Relaxed structures from a DFT study of interstitial H in SiC (F-43m); 3C polytype

They can include metastable forms, forms that only their symmetry keeps from distorting, and reference structures, such as a clean host or a free molecule. Many lattices were held, and may come from another functional. Learned potentials proposed many of the starting structures, and made any amorphous part.

A supercell with the defect (45 C, 1 H and 45 Si atoms, charge -1), relaxed in r2SCAN:
91
Lattice="6.535 6.535 -4.3567 -6.535 4.3567 -6.535 -6.535 4.3567 6.535" pbc="T T T"
C -1.088 9.803 -9.802
Si 0.007 8.717 -8.707
Si -2.177 10.894 -8.703
C -1.095 7.623 -7.63
C -3.266 9.8 -7.62
C 1.101 9.789 -7.612
Si -4.358 6.536 -6.535
Si -0.011 6.536 -6.534
Si -2.178 8.713 -6.536
Si 2.223 8.669 -6.49
Si -4.359 10.892 -6.536
C -5.439 5.444 -5.44
C -1.095 5.441 -5.447
C -3.266 7.623 -5.447
C 1.034 7.623 -5.445
H 3.268 7.624 -5.446
C -5.446 9.799 -5.446
C -1.093 9.807 -5.446
C -3.268 11.98 -5.446
C -5.442 14.155 -5.445
Si 0.006 4.364 -4.352
Si -6.542 6.536 -4.365
Si -2.177 6.536 -4.356
Si 2.221 6.578 -4.399
Si -4.357 8.71 -4.358
Si -0.011 8.713 -4.355
Si -6.536 10.89 -4.359
Si -2.179 10.891 -4.357
Si -4.357 13.068 -4.357
Si -4.357 4.348 -4.346
C -1.088 3.268 -3.267
C -7.616 5.444 -3.262
C -3.265 5.448 -3.272
C 1.099 5.458 -3.28
C -5.448 7.623 -3.27
C -1.095 7.627 -3.261
C -7.626 9.8 -3.269
C -3.27 9.796 -3.272
C 1.089 9.803 -3.267
C -5.452 11.979 -3.272
C 3.267 7.625 -3.213
Si -6.524 4.349 -2.18
Si -2.177 4.367 -2.177
Si 2.177 4.368 -2.186
Si -8.711 6.534 -2.18
Si -4.356 6.533 -2.182
Si 0.009 6.536 -2.185
Si -6.535 8.714 -2.179
Si -2.177 8.72 -2.168
Si 2.178 8.713 -2.167
Si -8.716 10.892 -2.181
Si -4.356 10.892 -2.189
Si -0.007 10.888 -2.172
C -1.034 1.091 -1.088
C -3.267 3.323 -1.088
C 1.096 3.274 -1.091
C -5.448 5.451 -1.089
C -1.081 5.452 -1.091
C -7.626 7.626 -1.089
C -3.27 7.619 -1.094
C 1.083 7.628 -1.083
C -9.804 9.804 -1.089
C -5.446 9.803 -1.089
C -1.101 9.815 -1.077
C -3.267 11.98 -1.144
Si -2.221 2.135 -0.043
Si -0.006 4.349 0
Si -4.355 4.368 0.001
Si -6.537 6.534 -0.001
Si -2.175 6.535 -0.002
Si -13.058 8.715 0
Si -8.717 8.714 0
Si -4.357 8.702 0.002
Si -0.01 8.721 -0.001
Si -2.222 10.936 0.044
C -1.099 3.257 1.077
C -7.622 5.445 1.084
C -3.266 5.452 1.093
C -9.803 7.626 1.084
C -5.452 7.619 1.089
C -1.087 7.62 1.09
C -3.269 9.748 1.089
Si -2.176 4.349 2.169
Si -8.713 6.533 2.168
Si -4.356 6.536 2.178
Si -2.178 8.704 2.179
C -3.266 3.273 3.272
C -5.442 5.446 3.263
C -3.268 7.622 3.272
Si -4.357 4.358 4.356
Si -6.524 6.536 4.358

A supercell with the defect (45 C, 1 H and 45 Si atoms, charge -1), relaxed in HSE06:
91
Lattice="6.535 6.535 -4.3567 -6.535 4.3567 -6.535 -6.535 4.3567 6.535" pbc="T T T"
C -1.088 9.803 -9.802
Si 0.007 8.717 -8.707
Si -2.177 10.894 -8.703
C -1.095 7.623 -7.63
C -3.266 9.801 -7.62
C 1.101 9.789 -7.611
Si -4.358 6.536 -6.535
Si -0.011 6.536 -6.534
Si -2.178 8.713 -6.536
Si 2.223 8.669 -6.49
Si -4.359 10.892 -6.536
C -5.439 5.444 -5.439
C -1.095 5.441 -5.447
C -3.266 7.623 -5.447
C 1.034 7.623 -5.445
H 3.268 7.624 -5.446
C -5.446 9.799 -5.446
C -1.093 9.807 -5.446
C -3.268 11.981 -5.446
C -5.442 14.155 -5.445
Si 0.006 4.364 -4.352
Si -6.542 6.536 -4.365
Si -2.177 6.536 -4.356
Si 2.22 6.577 -4.399
Si -4.357 8.71 -4.358
Si -0.011 8.713 -4.355
Si -6.536 10.889 -4.359
Si -2.179 10.891 -4.357
Si -4.357 13.068 -4.357
Si -4.357 4.347 -4.346
C -1.088 3.268 -3.267
C -7.616 5.444 -3.262
C -3.265 5.448 -3.272
C 1.099 5.458 -3.28
C -5.448 7.623 -3.27
C -1.096 7.627 -3.261
C -7.626 9.8 -3.269
C -3.27 9.796 -3.273
C 1.089 9.803 -3.267
C -5.452 11.978 -3.273
C 3.267 7.625 -3.213
Si -6.523 4.349 -2.179
Si -2.176 4.367 -2.177
Si 2.177 4.369 -2.186
Si -8.711 6.534 -2.18
Si -4.356 6.533 -2.182
Si 0.01 6.536 -2.185
Si -6.535 8.714 -2.179
Si -2.178 8.72 -2.168
Si 2.178 8.713 -2.167
Si -8.716 10.891 -2.181
Si -4.356 10.892 -2.189
Si -0.007 10.888 -2.171
C -1.034 1.091 -1.088
C -3.267 3.322 -1.088
C 1.097 3.274 -1.091
C -5.448 5.451 -1.089
C -1.081 5.452 -1.091
C -7.626 7.626 -1.089
C -3.27 7.619 -1.094
C 1.083 7.628 -1.083
C -9.804 9.804 -1.089
C -5.446 9.803 -1.089
C -1.101 9.815 -1.077
C -3.267 11.98 -1.144
Si -2.221 2.136 -0.043
Si -0.006 4.349 0
Si -4.355 4.368 0.001
Si -6.537 6.534 -0.001
Si -2.175 6.535 -0.002
Si -13.058 8.715 0.001
Si -8.717 8.714 0
Si -4.357 8.702 0.002
Si -0.01 8.721 -0.001
Si -2.221 10.935 0.043
C -1.099 3.257 1.077
C -7.621 5.445 1.084
C -3.266 5.452 1.093
C -9.803 7.626 1.084
C -5.452 7.62 1.089
C -1.087 7.62 1.09
C -3.268 9.749 1.089
Si -2.176 4.349 2.169
Si -8.713 6.534 2.168
Si -4.356 6.536 2.178
Si -2.178 8.704 2.179
C -3.267 3.273 3.272
C -5.442 5.447 3.263
C -3.268 7.622 3.272
Si -4.357 4.358 4.356
Si -6.524 6.536 4.358

A supercell with the defect (45 C, 1 H and 45 Si atoms, charge -1), relaxed in PBEsol:
91
Lattice="6.535 6.535 -4.3567 -6.535 4.3567 -6.535 -6.535 4.3567 6.535" pbc="T T T"
C -1.087 9.803 -9.802
Si 0.006 8.716 -8.707
Si -2.176 10.893 -8.703
C -1.095 7.623 -7.63
C -3.266 9.801 -7.621
C 1.101 9.789 -7.611
Si -4.358 6.536 -6.535
Si -0.011 6.535 -6.535
Si -2.178 8.713 -6.536
Si 2.219 8.673 -6.494
Si -4.359 10.892 -6.537
C -5.438 5.444 -5.439
C -1.095 5.441 -5.447
C -3.266 7.623 -5.447
C 1.035 7.623 -5.445
H 3.268 7.624 -5.446
C -5.446 9.799 -5.446
C -1.093 9.807 -5.446
C -3.268 11.981 -5.446
C -5.442 14.154 -5.446
Si 0.005 4.363 -4.352
Si -6.541 6.536 -4.365
Si -2.177 6.536 -4.356
Si 2.216 6.573 -4.395
Si -4.357 8.71 -4.358
Si -0.011 8.713 -4.354
Si -6.536 10.889 -4.359
Si -2.179 10.891 -4.356
Si -4.357 13.067 -4.356
Si -4.357 4.348 -4.346
C -1.088 3.268 -3.267
C -7.615 5.444 -3.262
C -3.265 5.447 -3.272
C 1.099 5.458 -3.28
C -5.449 7.623 -3.27
C -1.096 7.626 -3.261
C -7.626 9.8 -3.269
C -3.27 9.796 -3.272
C 1.088 9.803 -3.267
C -5.452 11.978 -3.272
C 3.267 7.625 -3.215
Si -6.524 4.349 -2.179
Si -2.176 4.367 -2.177
Si 2.178 4.369 -2.186
Si -8.712 6.534 -2.181
Si -4.356 6.532 -2.182
Si 0.009 6.536 -2.185
Si -6.535 8.714 -2.179
Si -2.178 8.719 -2.168
Si 2.178 8.714 -2.167
Si -8.716 10.891 -2.181
Si -4.356 10.891 -2.189
Si -0.007 10.888 -2.172
C -1.035 1.091 -1.089
C -3.267 3.321 -1.088
C 1.097 3.275 -1.091
C -5.448 5.451 -1.089
C -1.081 5.452 -1.091
C -7.627 7.626 -1.09
C -3.27 7.619 -1.094
C 1.083 7.628 -1.083
C -9.805 9.803 -1.089
C -5.446 9.802 -1.089
C -1.101 9.815 -1.077
C -3.267 11.98 -1.142
Si -2.216 2.14 -0.039
Si -0.005 4.35 0
Si -4.356 4.368 0.001
Si -6.538 6.534 -0.001
Si -2.175 6.535 -0.002
Si -13.058 8.715 0.001
Si -8.718 8.714 0
Si -4.357 8.702 0.001
Si -0.01 8.721 -0.001
Si -2.217 10.932 0.039
C -1.098 3.257 1.077
C -7.621 5.445 1.084
C -3.266 5.452 1.093
C -9.804 7.626 1.085
C -5.453 7.62 1.089
C -1.087 7.62 1.089
C -3.269 9.75 1.089
Si -2.176 4.349 2.169
Si -8.713 6.534 2.169
Si -4.356 6.537 2.178
Si -2.178 8.704 2.18
C -3.266 3.274 3.271
C -5.442 5.447 3.262
C -3.269 7.623 3.272
Si -4.357 4.358 4.356
Si -6.523 6.537 4.357

A supercell with the defect (45 C, 1 H and 45 Si atoms, charge -1), relaxed in RPBE:
91
Lattice="6.535 6.535 -4.3567 -6.535 4.3567 -6.535 -6.535 4.3567 6.535" pbc="T T T"
C -1.087 9.803 -9.802
Si 0.007 8.717 -8.707
Si -2.176 10.893 -8.703
C -1.095 7.623 -7.63
C -3.266 9.8 -7.62
C 1.102 9.788 -7.611
Si -4.358 6.536 -6.535
Si -0.011 6.535 -6.535
Si -2.178 8.713 -6.536
Si 2.22 8.671 -6.492
Si -4.359 10.892 -6.537
C -5.438 5.444 -5.439
C -1.095 5.441 -5.447
C -3.266 7.623 -5.447
C 1.034 7.623 -5.445
H 3.268 7.624 -5.446
C -5.446 9.799 -5.446
C -1.093 9.807 -5.446
C -3.268 11.98 -5.446
C -5.442 14.154 -5.445
Si 0.006 4.364 -4.352
Si -6.542 6.536 -4.365
Si -2.177 6.536 -4.356
Si 2.218 6.575 -4.397
Si -4.357 8.71 -4.358
Si -0.011 8.713 -4.354
Si -6.536 10.889 -4.359
Si -2.179 10.891 -4.356
Si -4.357 13.067 -4.356
Si -4.357 4.347 -4.346
C -1.088 3.268 -3.267
C -7.615 5.444 -3.262
C -3.265 5.448 -3.273
C 1.099 5.459 -3.28
C -5.449 7.623 -3.27
C -1.096 7.627 -3.261
C -7.626 9.8 -3.269
C -3.27 9.796 -3.272
C 1.088 9.803 -3.267
C -5.452 11.978 -3.272
C 3.267 7.625 -3.213
Si -6.524 4.349 -2.179
Si -2.176 4.367 -2.177
Si 2.178 4.369 -2.186
Si -8.712 6.534 -2.181
Si -4.356 6.532 -2.182
Si 0.009 6.536 -2.185
Si -6.535 8.714 -2.179
Si -2.178 8.72 -2.168
Si 2.178 8.714 -2.167
Si -8.717 10.891 -2.181
Si -4.356 10.891 -2.189
Si -0.007 10.888 -2.172
C -1.034 1.091 -1.088
C -3.267 3.322 -1.088
C 1.097 3.275 -1.091
C -5.448 5.451 -1.089
C -1.081 5.452 -1.091
C -7.627 7.626 -1.09
C -3.27 7.619 -1.094
C 1.083 7.628 -1.083
C -9.805 9.804 -1.089
C -5.446 9.802 -1.089
C -1.102 9.816 -1.077
C -3.267 11.98 -1.144
Si -2.218 2.138 -0.04
Si -0.006 4.349 0
Si -4.356 4.368 0.002
Si -6.538 6.534 -0.001
Si -2.176 6.535 -0.002
Si -13.058 8.715 0.001
Si -8.718 8.714 0
Si -4.357 8.702 0.001
Si -0.01 8.721 -0.001
Si -2.219 10.933 0.041
C -1.099 3.256 1.076
C -7.621 5.445 1.084
C -3.266 5.452 1.093
C -9.804 7.626 1.085
C -5.453 7.62 1.089
C -1.087 7.62 1.089
C -3.268 9.749 1.089
Si -2.176 4.349 2.169
Si -8.712 6.534 2.168
Si -4.356 6.537 2.178
Si -2.178 8.704 2.18
C -3.266 3.274 3.271
C -5.442 5.447 3.262
C -3.269 7.623 3.272
Si -4.357 4.358 4.356
Si -6.523 6.537 4.357
